Relaxed point defects in HfNb3C4 (Pm-3m)

Each is one defect in a periodic cell, named by the atoms that it adds and removes. Nearby atoms may have rearranged, and its site needn't be the most stable one. Unless it was free, the lattice is the bulk crystal's, which may come from another functional.

Se in place of one C atom (C35Hf9Nb27Se), relaxed in r2SCAN:
72
Lattice="0 -4.5175 -9.035 -9.035 0 4.5175 -4.5175 9.035 0" pbc="T T T"
C -2.259 -0.011 -9.031
Nb -4.461 -2.272 -6.793
C -2.329 -2.268 -6.788
C -4.527 -0.001 -6.779
Nb -2.273 0.055 -6.76
Nb -4.548 2.239 -6.76
C -6.765 2.253 -6.784
Nb -6.808 4.474 -6.758
C -4.51 4.517 -6.77
Nb -6.79 -2.273 -4.79
Nb -11.275 2.243 -4.569
Nb -6.79 2.296 -4.561
C -9.034 -2.261 -4.512
C -4.528 -2.255 -4.517
Nb -2.255 -2.256 -4.515
Hf -9.03 -0.014 -4.51
C -6.777 -0.002 -4.519
Hf -4.529 -0.004 -4.515
C -2.257 -0.01 -4.516
Nb -2.239 2.225 -4.47
C -9.031 2.259 -4.505
C -4.514 2.261 -4.517
Hf -13.543 4.522 -4.501
C -11.292 4.519 -4.502
Hf -9.043 4.531 -4.505
C -6.771 4.532 -4.517
Hf -4.499 4.526 -4.519
Se -6.773 -2.257 -2.257
C -9.033 -0.012 -2.259
C -4.518 0.005 -2.262
Nb -2.22 0.047 -2.274
Nb -6.79 0.276 -2.275
Nb -9.031 2.26 -2.258
C -6.76 2.335 -2.268
Nb -4.481 2.282 -2.272
C -2.263 2.269 -2.25
C -9.031 4.534 -2.256
Nb -6.755 4.465 -2.273
C -4.501 4.522 -2.254
Nb -8.758 6.795 -2.275
Nb -9.305 -2.273 -2.241
C -11.304 2.187 -2.247
Nb -11.273 4.246 -2.241
C -6.698 6.788 -2.244
Nb -4.568 6.794 -2.24
Hf -9.02 -0.009 -0.011
C -6.771 0.003 -0.013
Hf -4.521 0 -0.014
C -2.255 0.002 0.002
Nb -2.277 2.246 -0.033
C -9.032 2.262 -0.011
C -4.517 2.265 -0.012
C -11.286 4.523 0.004
Hf -9.034 4.535 -0.005
C -6.769 4.532 -0.001
Hf -4.514 4.519 0.002
C -13.535 6.777 0.002
C -9.029 6.783 -0.003
Nb -6.751 6.792 0.033
C -4.511 6.774 0.015
Nb -6.788 2.279 0.055
Nb -11.273 6.795 0.275
Nb -9.077 2.244 2.225
C -6.784 2.274 2.186
Nb -6.787 4.554 2.239
C -9.02 0.003 2.262
Nb -6.773 0.001 2.261
C -4.526 0.002 2.258
Nb -11.276 4.487 2.282
C -9.032 4.519 2.26
C -11.28 6.764 2.334
Nb -8.985 6.794 2.296
